Relaxed structures from a DFT study of a free-standing 1 nm thick (110) film of CoAl (Pm-3m); 5 atomic layers

They can include metastable forms, forms that only their symmetry keeps from distorting, and reference structures, such as a clean host or a free molecule. Many lattices were held, and may come from another functional.

A film (5 Al and 5 Co atoms), relaxed in PBEsol:
10
Lattice="2.8232 0 0 0 3.9926 0 0 0 23" pbc="T T F"
Al 1.412 1.996 7.404
Co 0 0 7.596
Al 1.412 0 9.504
Co 0 1.996 9.515
Co 0 0 11.5
Al 1.412 1.996 11.5
Al 1.412 0 13.496
Co 0 1.996 13.485
Co 0 0 15.404
Al 1.412 1.996 15.596
